Relaxed point defects in Cu3TaSe4 (P-43m)

Each is one defect in a periodic cell, named by the atoms that it adds and removes. Nearby atoms may have rearranged, and its site needn't be the most stable one. Unless it was free, the lattice is the bulk crystal's, which may come from another functional.

One Se vacancy (Cu24Se31Ta8), relaxed in r2SCAN:
63
Lattice="11.336 0 0 0 11.336 0 11.336 11.336 11.336" pbc="T T T"
Cu 2.374 2.374 0.444
Se 7.142 1.439 1.439
Se 10.091 4.136 1.378
Se 1.439 7.142 1.439
Se 7.079 7.079 1.426
Se 9.897 9.897 1.357
Se 4.136 10.091 1.378
Se 4.287 4.287 1.482
Cu 11.78 2.374 2.374
Cu 2.374 11.78 2.374
Ta 8.642 2.804 2.804
Cu 8.627 5.644 2.762
Ta 8.503 8.503 2.8
Ta 2.804 8.642 2.804
Cu 5.644 8.627 2.762
Cu 11.331 8.561 2.814
Cu 8.561 11.331 2.814
Ta 2.942 2.942 2.942
Cu 5.767 2.871 2.871
Cu 2.871 5.767 2.871
Se 12.714 10.091 4.136
Se 10.091 12.714 4.136
Se 7.269 4.23 4.23
Se 9.938 7.115 4.209
Se 4.23 7.269 4.23
Se 7.115 9.938 4.209
Se 12.818 4.287 4.287
Se 4.287 12.818 4.287
Cu 8.48 8.48 5.637
Cu 14.099 8.627 5.644
Cu 8.627 14.099 5.644
Cu 14.207 14.207 5.767
Se 7.064 7.064 7.064
Se 12.762 7.079 7.079
Se 9.885 9.885 7.064
Se 15.545 9.938 7.115
Se 7.079 12.762 7.079
Se 12.775 12.775 7.142
Se 9.938 15.545 7.115
Se 15.566 15.566 7.269
Ta 8.475 8.475 8.475
Cu 11.306 8.469 8.469
Ta 14.136 8.503 8.503
Cu 16.973 8.48 8.48
Cu 8.469 11.306 8.469
Ta 8.503 14.136 8.503
Cu 8.48 16.973 8.48
Cu 14.15 11.331 8.561
Cu 11.331 14.15 8.561
Ta 14.14 14.14 8.642
Cu 16.981 14.099 8.627
Cu 14.099 16.981 8.627
Se 12.693 9.897 9.897
Se 18.4 9.885 9.885
Se 9.897 12.693 9.897
Se 18.451 15.545 9.938
Se 9.885 18.4 9.885
Se 15.545 18.451 9.938
Se 15.472 12.714 10.091
Se 12.714 15.472 10.091
Cu 19.897 14.15 11.331
Cu 19.805 19.805 11.306
Cu 14.15 19.897 11.331
